Relaxed structures from a DFT study of Pb on W's site at the coherent twin boundary on (112) in W (Im-3m)

They can include metastable forms and reference structures, such as a clean host or a free molecule. Learned potentials proposed many of the starting structures, and made any amorphous part.

A guest at one site (PbW167), relaxed in r2SCAN with the slip held:
168
Lattice="0 -8.9631 0 8.2331 4.4815 0 0 0 36.4246" pbc="T T T"
W 0.911 -6.722 1.196
W 3.659 -6.722 1.198
W 0.913 -2.241 1.197
W 3.656 -2.241 1.198
W 6.401 -2.241 1.196
W 6.401 2.241 1.2
W 0.001 -4.481 2.491
W 2.747 -4.482 2.489
W 5.491 -4.479 2.489
W 0.001 -0.001 2.491
W 2.747 0.001 2.489
W 5.491 -0.003 2.489
W 1.836 -6.722 3.777
W 1.834 -2.241 3.787
W 4.578 -2.241 3.787
W 7.32 -2.241 3.776
W 4.578 2.241 3.794
W 7.32 2.241 3.783
W 0.925 -4.473 5.061
W 3.676 -4.485 5.063
W 6.413 -4.484 5.076
W 0.925 -0.009 5.061
W 3.676 0.003 5.063
W 6.413 0.002 5.076
W 8.23 -2.241 6.316
W 2.748 -6.722 6.358
W 2.748 -2.241 6.371
W 5.478 -2.241 6.374
W 5.503 2.241 6.376
W 8.227 2.241 6.375
W 4.582 -4.488 7.642
W 7.316 -4.478 7.65
W 1.86 -4.436 7.618
W 1.86 -0.046 7.618
W 4.582 0.007 7.642
W 7.316 -0.004 7.65
Pb 0.851 -6.722 9.022
W 3.733 -6.722 9.022
W 0.897 -2.241 9.022
W 3.645 -2.241 9.022
W 6.253 -2.241 9.022
W 6.408 2.241 9.022
W 4.582 -4.488 10.402
W 7.316 -4.478 10.395
W 1.86 -4.436 10.426
W 1.86 -0.046 10.426
W 4.582 0.007 10.402
W 7.316 -0.004 10.395
W 2.748 -6.722 11.687
W 2.748 -2.241 11.674
W 5.478 -2.241 11.671
W 8.23 -2.241 11.729
W 5.503 2.241 11.668
W 8.227 2.241 11.67
W 0.925 -4.473 12.984
W 3.676 -4.485 12.981
W 6.413 -4.484 12.969
W 0.925 -0.009 12.984
W 3.676 0.003 12.981
W 6.413 0.002 12.969
W 1.836 -6.722 14.267
W 1.834 -2.241 14.258
W 4.578 -2.241 14.258
W 7.32 -2.241 14.268
W 4.578 2.241 14.251
W 7.32 2.241 14.261
W 0.001 -4.481 15.553
W 2.747 -4.482 15.556
W 5.491 -4.479 15.556
W 0.001 -0.001 15.553
W 2.747 0.001 15.556
W 5.491 -0.003 15.556
W 0.911 -6.722 16.849
W 3.659 -6.722 16.847
W 0.913 -2.241 16.847
W 3.656 -2.241 16.847
W 6.401 -2.241 16.849
W 6.401 2.241 16.845
W 1.826 -4.482 18.14
W 4.57 -4.482 18.141
W 7.314 -4.482 18.142
W 1.826 0 18.14
W 4.57 0 18.141
W 7.314 0.001 18.142
W 2.74 -6.722 19.434
W 2.739 -2.241 19.434
W 5.483 -2.241 19.433
W 8.228 -2.241 19.434
W 5.483 2.241 19.435
W 8.228 2.241 19.433
W 0.908 -4.482 20.728
W 3.653 -4.482 20.727
W 6.398 -4.482 20.728
W 0.908 0 20.728
W 3.653 0 20.727
W 6.398 0.001 20.728
W 1.821 -6.722 22.022
W 1.821 -2.241 22.022
W 4.567 -2.241 22.021
W 7.31 -2.241 22.022
W 4.566 2.241 22.021
W 7.31 2.241 22.022
W 2.734 -4.482 23.306
W 5.479 -4.482 23.307
W 8.223 -4.481 23.307
W 2.734 0 23.306
W 5.479 0 23.307
W 8.223 0 23.307
W 0.919 -6.722 24.605
W 3.663 -6.722 24.606
W 0.919 -2.241 24.604
W 3.663 -2.241 24.605
W 6.408 -2.241 24.605
W 6.408 2.241 24.605
W 1.83 -4.481 25.867
W 4.575 -4.482 25.866
W 7.319 -4.482 25.867
W 1.83 0 25.867
W 4.575 0 25.866
W 7.319 0 25.867
W 0.028 -6.722 27.235
W 2.773 -6.722 27.235
W 0.028 -2.241 27.235
W 2.773 -2.241 27.235
W 5.517 -2.241 27.235
W 5.516 2.241 27.235
W 1.83 -4.481 28.602
W 4.575 -4.482 28.603
W 7.319 -4.482 28.603
W 1.83 0 28.602
W 4.575 0 28.603
W 7.319 0 28.603
W 0.919 -6.722 29.864
W 3.663 -6.722 29.864
W 0.919 -2.241 29.865
W 3.663 -2.241 29.864
W 6.408 -2.241 29.864
W 6.408 2.241 29.865
W 2.734 -4.482 31.163
W 5.479 -4.482 31.162
W 8.223 -4.481 31.162
W 2.734 0 31.163
W 5.479 0 31.162
W 8.223 0 31.162
W 1.821 -6.722 32.447
W 1.821 -2.241 32.448
W 4.567 -2.241 32.448
W 7.31 -2.241 32.447
W 4.566 2.241 32.448
W 7.31 2.241 32.448
W 0.908 -4.482 33.742
W 3.653 -4.482 33.742
W 6.398 -4.482 33.741
W 0.908 0 33.742
W 3.653 0 33.742
W 6.398 0.001 33.741
W 2.74 -6.722 35.035
W 2.739 -2.241 35.035
W 5.483 -2.241 35.036
W 8.228 -2.241 35.035
W 5.483 2.241 35.034
W 8.228 2.241 35.036
W 1.826 -4.482 36.329
W 4.57 -4.482 36.328
W 7.314 -4.482 36.327
W 1.826 0 36.329
W 4.57 0 36.328
W 7.314 0.001 36.327

A guest at one site (PbW167), relaxed in r2SCAN with the slip held:
168
Lattice="0 -8.9631 0 8.2331 4.4815 0 0 0 36.4246" pbc="T T T"
W 0.913 -6.721 1.198
W 3.659 -6.724 1.196
W 0.913 -2.242 1.198
W 3.659 -2.24 1.196
W 6.405 -2.243 1.197
W 6.405 2.243 1.197
W 0 -4.482 2.488
W 2.748 -4.482 2.491
W 5.491 -4.482 2.491
W 0.003 0 2.487
W 2.748 0 2.483
W 5.485 0 2.502
W 1.838 -6.714 3.78
W 1.838 -2.249 3.78
W 4.59 -2.233 3.78
W 7.321 -2.236 3.785
W 4.59 2.233 3.78
W 7.321 2.236 3.785
W 0.902 0 5.022
W 0.918 -4.482 5.072
W 3.679 -4.482 5.063
W 6.402 -4.482 5.071
W 3.666 0 5.09
W 6.442 0 5.079
W 2.778 -6.666 6.346
W 2.778 -2.297 6.346
W 0.005 -6.741 6.393
W 0.005 -2.222 6.393
W 5.498 -2.239 6.371
W 5.498 2.239 6.371
W 1.847 -4.482 7.636
W 4.701 0 7.643
W 7.352 0 7.649
W 4.595 -4.482 7.655
W 7.23 -4.482 7.653
Pb 1.864 0 7.694
W 3.664 -6.713 9.022
W 3.664 -2.25 9.022
W 6.386 -2.234 9.047
W 6.386 2.234 9.047
W 0.867 -6.656 9.073
W 0.867 -2.307 9.073
W 1.821 -4.482 10.399
W 4.57 -4.482 10.391
W 7.32 -4.482 10.414
W 4.573 0 10.403
W 7.309 0 10.412
W 1.827 0 10.454
W 2.744 -6.717 11.679
W 2.744 -2.246 11.679
W 5.483 -2.241 11.673
W 8.222 -2.237 11.674
W 5.483 2.241 11.673
W 8.222 2.237 11.674
W 0.919 -4.482 12.97
W 3.661 -4.482 12.962
W 6.405 -4.482 12.969
W 0.919 0 12.969
W 3.665 0 12.971
W 6.404 0 12.973
W 1.834 -6.721 14.258
W 1.834 -2.242 14.258
W 4.578 -2.241 14.257
W 7.322 -2.242 14.256
W 4.578 2.241 14.257
W 7.322 2.242 14.256
W 2.745 -4.482 15.549
W 5.488 -4.482 15.549
W 5.491 0 15.55
W 0.001 -4.482 15.552
W 0 0 15.555
W 2.744 0 15.55
W 0.915 -6.722 16.845
W 3.66 -6.723 16.844
W 0.915 -2.241 16.845
W 3.66 -2.24 16.844
W 6.404 -2.24 16.846
W 6.404 2.24 16.846
W 1.83 -4.482 18.138
W 4.574 -4.482 18.137
W 7.318 -4.482 18.136
W 1.831 0 18.138
W 4.574 0 18.138
W 7.318 0 18.137
W 0.001 -6.722 19.431
W 2.745 -6.722 19.431
W 0.001 -2.241 19.431
W 2.745 -2.241 19.431
W 5.489 -2.241 19.431
W 5.489 2.241 19.431
W 0.915 -4.482 20.724
W 3.658 -4.482 20.724
W 6.403 -4.482 20.725
W 0.914 0 20.724
W 3.659 0 20.725
W 6.403 0 20.724
W 1.827 -6.722 22.019
W 1.827 -2.241 22.019
W 4.571 -2.241 22.019
W 7.316 -2.241 22.019
W 4.571 2.241 22.019
W 7.316 2.241 22.019
W 2.739 -4.482 23.304
W 5.483 -4.482 23.304
W 8.228 -4.482 23.305
W 2.739 0 23.304
W 5.484 0 23.304
W 8.227 0 23.304
W 0.922 -6.722 24.603
W 3.666 -6.723 24.603
W 0.922 -2.241 24.603
W 3.666 -2.24 24.603
W 6.41 -2.24 24.603
W 6.41 2.24 24.603
W 1.833 -4.482 25.865
W 4.576 -4.482 25.865
W 7.32 -4.482 25.864
W 1.832 0 25.865
W 4.576 0 25.865
W 7.321 0 25.866
W 0.02 -6.723 27.233
W 2.764 -6.722 27.232
W 0.02 -2.24 27.233
W 2.764 -2.241 27.232
W 5.51 -2.24 27.233
W 5.51 2.24 27.233
W 1.821 -4.482 28.602
W 4.566 -4.482 28.601
W 7.311 -4.482 28.6
W 1.821 0 28.602
W 4.567 0 28.6
W 7.311 0 28.603
W 0.913 -6.722 29.863
W 3.657 -6.722 29.862
W 0.913 -2.241 29.863
W 3.657 -2.241 29.862
W 6.401 -2.241 29.863
W 6.401 2.241 29.863
W 2.729 -4.482 31.161
W 5.473 -4.482 31.161
W 8.217 -4.482 31.162
W 2.729 0 31.162
W 5.472 0 31.162
W 8.217 0 31.162
W 1.817 -6.722 32.446
W 1.817 -2.241 32.446
W 4.562 -2.241 32.447
W 7.306 -2.24 32.446
W 4.562 2.241 32.447
W 7.306 2.24 32.446
W 0.905 -4.482 33.742
W 3.649 -4.482 33.741
W 6.395 -4.482 33.742
W 0.906 0 33.741
W 3.649 0 33.742
W 6.394 0 33.741
W 2.738 -6.723 35.036
W 2.738 -2.24 35.036
W 5.482 -2.24 35.034
W 8.227 -2.24 35.033
W 5.482 2.24 35.034
W 8.227 2.24 35.033
W 1.826 -4.482 36.328
W 4.569 -4.482 36.329
W 7.313 -4.482 36.327
W 1.824 0 36.331
W 4.572 0 36.329
W 7.311 0 36.331

A guest at one site (PbW167), relaxed in r2SCAN with the slip held:
168
Lattice="0 -8.9631 0 8.2331 4.4815 0 0 0 36.4246" pbc="T T T"
W 0.921 -6.722 1.185
W 3.656 -6.722 1.203
W 0.918 -2.241 1.197
W 3.661 -2.241 1.199
W 6.405 -2.241 1.196
W 6.403 2.241 1.196
W 0.006 -4.472 2.482
W 2.757 -4.488 2.482
W 5.487 -4.488 2.487
W 0.006 -0.01 2.482
W 2.757 0.006 2.482
W 5.487 0.007 2.487
W 7.302 -2.241 3.717
W 1.835 -6.722 3.793
W 1.844 -2.241 3.782
W 4.567 -2.241 3.788
W 4.599 2.241 3.793
W 7.31 2.241 3.784
W 0.947 -4.417 5.042
W 0.947 -0.065 5.042
W 3.671 -4.482 5.073
W 6.412 -4.474 5.09
W 3.671 0.001 5.073
W 6.412 -0.007 5.09
Pb 0 -6.722 6.408
W 2.824 -6.722 6.372
W 2.736 -2.241 6.398
W 5.404 -2.241 6.39
W 5.483 2.241 6.386
W 8.224 2.241 6.383
W 1.825 -4.487 7.643
W 1.825 0.005 7.643
W 4.566 -4.481 7.668
W 7.28 -4.55 7.706
W 4.566 0 7.668
W 7.28 0.068 7.706
W 3.651 -6.722 9.043
W 0.912 -2.241 9.045
W 3.622 -2.241 9.034
W 6.384 2.241 9.036
W 0.935 -6.722 9.092
W 6.356 -2.241 9.053
W 1.841 -4.481 10.404
W 4.58 -4.486 10.407
W 7.328 -4.479 10.42
W 1.841 0 10.404
W 4.58 0.005 10.407
W 7.328 -0.002 10.42
W 0.001 -6.722 11.678
W 2.747 -6.722 11.677
W 2.745 -2.241 11.672
W 5.492 -2.241 11.66
W 5.49 2.241 11.678
W 8.231 2.241 11.664
W 0.928 -4.482 12.972
W 3.671 -4.479 12.969
W 6.416 -4.48 12.97
W 0.928 0 12.972
W 3.671 -0.002 12.969
W 6.416 -0.002 12.97
W 1.837 -6.722 14.256
W 1.836 -2.241 14.255
W 4.58 -2.241 14.256
W 7.325 -2.241 14.256
W 4.58 2.241 14.258
W 7.326 2.241 14.256
W 0.003 -4.481 15.552
W 2.749 -4.481 15.551
W 5.492 -4.482 15.55
W 0.003 0 15.552
W 2.749 0 15.551
W 5.492 0 15.55
W 0.916 -6.722 16.843
W 3.66 -6.722 16.844
W 0.916 -2.241 16.843
W 3.66 -2.241 16.842
W 6.404 -2.241 16.844
W 6.404 2.241 16.844
W 1.829 -4.481 18.137
W 4.573 -4.482 18.137
W 7.317 -4.481 18.136
W 1.829 0 18.137
W 4.573 0 18.137
W 7.317 0 18.136
W 2.741 -6.722 19.43
W 2.742 -2.241 19.43
W 5.486 -2.241 19.43
W 8.23 -2.241 19.43
W 5.486 2.241 19.43
W 8.23 2.241 19.43
W 0.91 -4.482 20.723
W 3.654 -4.482 20.724
W 6.398 -4.482 20.724
W 0.91 0 20.723
W 3.654 0 20.724
W 6.398 0 20.724
W 1.821 -6.722 22.018
W 1.822 -2.241 22.017
W 4.566 -2.241 22.018
W 7.311 -2.241 22.018
W 4.566 2.241 22.018
W 7.31 2.241 22.018
W 2.733 -4.481 23.302
W 5.477 -4.481 23.303
W 8.222 -4.482 23.303
W 2.733 0 23.302
W 5.477 0 23.303
W 8.222 0 23.303
W 0.915 -6.722 24.601
W 3.66 -6.722 24.601
W 0.915 -2.241 24.601
W 3.66 -2.241 24.601
W 6.403 -2.241 24.601
W 6.404 2.241 24.602
W 1.824 -4.481 25.863
W 4.568 -4.482 25.864
W 7.313 -4.481 25.864
W 1.824 0 25.863
W 4.568 0 25.864
W 7.313 0 25.864
W 0.015 -6.722 27.231
W 2.76 -6.722 27.232
W 0.016 -2.241 27.232
W 2.76 -2.241 27.231
W 5.505 -2.241 27.233
W 5.505 2.241 27.232
W 1.827 -4.482 28.599
W 4.573 -4.482 28.599
W 7.316 -4.482 28.6
W 1.827 0 28.599
W 4.573 0 28.599
W 7.316 0 28.6
W 0.919 -6.722 29.862
W 3.663 -6.722 29.862
W 0.919 -2.241 29.861
W 3.663 -2.241 29.862
W 6.407 -2.241 29.862
W 6.407 2.241 29.862
W 2.738 -4.481 31.16
W 5.481 -4.482 31.159
W 8.226 -4.482 31.159
W 2.738 0 31.16
W 5.481 0.001 31.159
W 8.226 0.001 31.159
W 1.825 -6.722 32.445
W 1.824 -2.241 32.446
W 4.57 -2.241 32.446
W 7.314 -2.241 32.443
W 4.57 2.241 32.445
W 7.314 2.241 32.446
W 0.914 -4.482 33.74
W 3.658 -4.482 33.739
W 6.403 -4.483 33.738
W 0.914 0.001 33.74
W 3.658 0 33.739
W 6.403 0.001 33.738
W 2.748 -6.722 35.034
W 0.002 -2.241 35.034
W 2.744 -2.241 35.034
W 5.489 -2.241 35.031
W 8.231 -2.241 35.036
W 5.488 2.241 35.035
W 1.834 -4.483 36.326
W 4.579 -4.479 36.326
W 7.321 -4.482 36.327
W 1.834 0.001 36.326
W 4.579 -0.003 36.326
W 7.321 0.001 36.327

A guest at one site (PbW167), relaxed in r2SCAN with the slip held:
168
Lattice="0 -8.9631 0 8.2331 4.4815 0 0 0 36.4246" pbc="T T T"
Pb 0.917 -6.722 1.213
W 3.743 -6.722 1.209
W 0.916 -2.241 1.212
W 3.666 -2.241 1.218
W 6.325 -2.241 1.213
W 6.399 2.241 1.203
W 2.747 -4.488 2.51
W 5.49 -4.482 2.521
W 2.747 0.007 2.51
W 5.49 0 2.521
W 8.207 0.068 2.547
W 8.207 4.413 2.547
W 1.848 -2.241 3.819
W 4.56 -2.241 3.81
W 7.326 -2.241 3.813
W 4.592 2.241 3.82
W 7.318 2.241 3.82
W 1.859 -6.722 3.886
W 0.922 -4.473 5.112
W 3.673 -4.474 5.109
W 6.405 -4.476 5.111
W 0.922 -0.009 5.112
W 3.673 -0.007 5.109
W 6.405 -0.005 5.111
W 2.741 -6.722 6.409
W 2.745 -2.241 6.403
W 5.493 -2.241 6.394
W 8.225 -2.241 6.415
W 5.486 2.241 6.399
W 8.23 2.241 6.401
W 1.832 -4.48 7.666
W 4.574 -4.483 7.666
W 7.319 -4.482 7.669
W 1.832 -0.002 7.666
W 4.574 0.002 7.666
W 7.319 0 7.669
W 0.9 -6.722 9.035
W 3.647 -6.722 9.033
W 0.901 -2.241 9.036
W 3.646 -2.241 9.033
W 6.388 -2.241 9.033
W 6.391 2.241 9.035
W 1.835 -4.48 10.404
W 4.58 -4.481 10.404
W 7.324 -4.48 10.404
W 1.835 -0.001 10.404
W 4.58 0 10.404
W 7.324 -0.001 10.404
W 2.743 -6.722 11.665
W 2.743 -2.241 11.665
W 5.487 -2.241 11.665
W 8.232 -2.241 11.666
W 5.487 2.241 11.664
W 8.232 2.241 11.665
W 0.926 -4.482 12.964
W 3.67 -4.481 12.964
W 6.414 -4.481 12.964
W 0.926 0 12.964
W 3.67 0 12.964
W 6.414 0 12.964
W 1.836 -6.722 14.249
W 1.836 -2.241 14.249
W 4.581 -2.241 14.249
W 7.325 -2.241 14.249
W 4.581 2.241 14.249
W 7.325 2.241 14.249
W 0.004 -4.482 15.544
W 2.748 -4.481 15.543
W 5.492 -4.481 15.544
W 0.004 0 15.544
W 2.748 0 15.543
W 5.492 0 15.544
W 0.916 -6.722 16.836
W 3.66 -6.722 16.837
W 0.916 -2.241 16.836
W 3.66 -2.241 16.837
W 6.405 -2.241 16.837
W 6.405 2.241 16.836
W 1.83 -4.482 18.13
W 4.574 -4.482 18.13
W 7.319 -4.481 18.129
W 1.83 0 18.13
W 4.574 0 18.13
W 7.319 0 18.129
W 2.743 -6.722 19.423
W 2.743 -2.241 19.423
W 5.487 -2.241 19.423
W 8.232 -2.241 19.423
W 5.487 2.241 19.423
W 8.232 2.241 19.423
W 0.911 -4.481 20.716
W 3.656 -4.481 20.716
W 6.4 -4.482 20.716
W 0.911 0 20.716
W 3.656 0 20.716
W 6.4 0 20.716
W 1.823 -6.722 22.011
W 1.823 -2.241 22.01
W 4.567 -2.241 22.011
W 7.312 -2.241 22.011
W 4.567 2.241 22.011
W 7.311 2.241 22.011
W 2.734 -4.482 23.295
W 5.478 -4.482 23.295
W 8.223 -4.481 23.295
W 2.734 0 23.295
W 5.478 0 23.295
W 8.223 0 23.295
W 0.915 -6.722 24.594
W 3.66 -6.722 24.593
W 0.916 -2.241 24.594
W 3.66 -2.241 24.594
W 6.405 -2.241 24.595
W 6.405 2.241 24.594
W 1.824 -4.482 25.856
W 4.568 -4.482 25.855
W 7.312 -4.482 25.856
W 1.824 0 25.856
W 4.568 0 25.855
W 7.312 0.001 25.856
W 0.015 -6.722 27.226
W 2.757 -6.722 27.224
W 0.013 -2.241 27.226
W 2.758 -2.241 27.225
W 5.504 -2.241 27.225
W 5.501 2.241 27.224
W 1.825 -4.482 28.594
W 4.57 -4.482 28.591
W 7.315 -4.483 28.592
W 1.825 0 28.594
W 4.57 0.001 28.591
W 7.315 0.002 28.592
W 0.914 -6.722 29.857
W 3.663 -6.722 29.857
W 0.918 -2.241 29.857
W 3.66 -2.241 29.856
W 6.403 -2.241 29.854
W 6.404 2.241 29.859
W 2.737 -4.483 31.153
W 5.482 -4.479 31.154
W 8.225 -4.482 31.155
W 2.737 0.001 31.153
W 5.482 -0.002 31.154
W 8.225 0.001 31.155
W 1.828 -6.722 32.431
W 1.825 -2.241 32.443
W 4.567 -2.241 32.444
W 7.312 -2.241 32.438
W 4.562 2.241 32.45
W 7.311 2.241 32.441
W 0.915 -4.472 33.73
W 3.665 -4.487 33.73
W 6.396 -4.489 33.732
W 0.915 -0.009 33.73
W 3.665 0.006 33.73
W 6.396 0.007 33.732
W 2.741 -6.722 35.04
W 2.75 -2.241 35.03
W 5.475 -2.241 35.03
W 8.209 -2.241 34.965
W 5.51 2.241 35.039
W 8.221 2.241 35.03
W 4.577 -4.481 36.326
W 7.32 -4.474 36.339
W 1.858 -4.414 36.299
W 1.858 -0.067 36.299
W 4.577 -0.001 36.326
W 7.32 -0.007 36.339

A guest at one site (PbW167), relaxed in r2SCAN with the slip held:
168
Lattice="0 -8.9631 0 8.2331 4.4815 0 0 0 36.4246" pbc="T T T"
W 3.659 -6.729 1.214
W 3.659 -2.234 1.214
W 6.402 -2.24 1.225
W 6.402 2.24 1.225
W 0.886 -6.655 1.253
W 0.886 -2.308 1.253
W 2.759 -4.482 2.522
W 5.472 -4.482 2.514
W 0.005 0 2.513
W 5.504 0 2.522
W 8.23 0 2.523
W 2.768 0 2.588
W 1.832 -6.714 3.825
W 1.832 -2.249 3.825
W 4.584 -2.247 3.821
W 7.315 -2.246 3.824
W 4.584 2.247 3.821
W 7.315 2.246 3.824
W 0.923 -4.482 5.101
W 3.669 -4.482 5.104
W 6.418 -4.482 5.095
W 0.918 0 5.113
W 3.673 0 5.106
W 6.413 0 5.1
W 2.741 -6.722 6.402
W 2.741 -2.241 6.402
W 5.484 -2.24 6.404
W 8.228 -2.242 6.404
W 5.484 2.24 6.404
W 8.228 2.242 6.404
W 1.832 -4.482 7.665
W 4.578 -4.482 7.662
W 7.32 -4.482 7.665
W 1.837 0 7.66
W 4.576 0 7.669
W 7.322 0 7.666
W 0.902 -6.723 9.033
W 3.646 -6.721 9.036
W 0.902 -2.24 9.033
W 3.646 -2.242 9.036
W 6.39 -2.241 9.034
W 6.39 2.241 9.034
W 1.838 -4.482 10.403
W 4.581 -4.482 10.402
W 7.325 -4.482 10.403
W 1.837 0 10.402
W 4.582 0 10.403
W 7.327 0 10.402
W 0 -6.722 11.664
W 2.745 -6.723 11.664
W 0 -2.241 11.664
W 2.745 -2.24 11.664
W 5.489 -2.241 11.665
W 5.489 2.241 11.665
W 0.927 -4.482 12.963
W 3.671 -4.482 12.963
W 6.416 -4.482 12.963
W 0.927 0 12.963
W 3.671 0 12.963
W 6.416 0 12.963
W 1.837 -6.722 14.248
W 1.837 -2.241 14.248
W 4.582 -2.241 14.248
W 7.326 -2.241 14.248
W 4.582 2.241 14.248
W 7.326 2.241 14.248
W 0.005 -4.482 15.542
W 2.749 -4.482 15.543
W 5.493 -4.482 15.543
W 0.004 0 15.542
W 2.749 0 15.542
W 5.493 0 15.542
W 0.917 -6.722 16.835
W 3.661 -6.722 16.835
W 0.917 -2.241 16.835
W 3.661 -2.241 16.835
W 6.405 -2.241 16.835
W 6.405 2.241 16.835
W 1.83 -4.482 18.128
W 4.574 -4.482 18.128
W 7.318 -4.482 18.129
W 1.83 0 18.128
W 4.574 0 18.128
W 7.318 0 18.129
W 2.743 -6.722 19.422
W 2.743 -2.241 19.422
W 5.487 -2.241 19.422
W 8.231 -2.241 19.422
W 5.487 2.241 19.422
W 8.231 2.241 19.422
W 0.91 -4.482 20.714
W 3.655 -4.482 20.715
W 6.399 -4.482 20.715
W 0.911 0 20.715
W 3.655 0 20.715
W 6.399 0 20.714
W 1.822 -6.722 22.009
W 1.822 -2.241 22.009
W 4.566 -2.241 22.009
W 7.311 -2.241 22.009
W 4.566 2.241 22.009
W 7.311 2.241 22.009
W 2.732 -4.482 23.293
W 5.477 -4.482 23.294
W 8.221 -4.482 23.294
W 2.732 0 23.294
W 5.477 0 23.294
W 8.221 0 23.294
W 0.914 -6.723 24.593
W 3.659 -6.722 24.593
W 0.914 -2.24 24.593
W 3.659 -2.241 24.593
W 6.403 -2.24 24.592
W 6.403 2.24 24.592
W 1.822 -4.482 25.854
W 4.565 -4.482 25.855
W 7.31 -4.482 25.854
W 1.822 0 25.855
W 4.567 0 25.854
W 7.311 0 25.855
W 0.013 -6.721 27.221
W 2.757 -6.723 27.224
W 0.013 -2.242 27.221
W 2.757 -2.24 27.224
W 5.502 -2.241 27.223
W 5.502 2.241 27.223
W 1.827 -4.482 28.592
W 4.57 -4.482 28.591
W 7.316 -4.482 28.588
W 1.823 0 28.597
W 4.573 0 28.592
W 7.314 0 28.595
W 0.919 -6.722 29.855
W 3.664 -6.723 29.853
W 0.919 -2.241 29.855
W 3.664 -2.24 29.853
W 6.409 -2.242 29.853
W 6.409 2.242 29.853
W 2.741 0 31.144
W 2.737 -4.482 31.156
W 5.479 -4.482 31.157
W 8.22 -4.482 31.151
W 5.474 0 31.162
W 8.223 0 31.153
W 1.827 -6.714 32.432
W 1.827 -2.249 32.432
W 4.577 -2.236 32.433
W 7.308 -2.234 32.436
W 4.577 2.236 32.433
W 7.308 2.234 32.436
W 0.9 -4.482 33.735
W 3.662 -4.482 33.734
W 6.389 -4.482 33.735
W 0.891 0 33.669
W 3.655 0 33.744
W 6.421 0 33.743
W 0.001 -6.729 35.043
W 2.773 -6.655 35.004
W 2.773 -2.308 35.004
W 0.001 -2.234 35.043
W 5.491 -2.242 35.032
W 5.491 2.242 35.032
W 1.83 -4.482 36.341
W 4.579 -4.482 36.347
W 7.238 -4.482 36.344
Pb 1.83 0 36.341
W 4.655 0 36.338
W 7.313 0 36.334
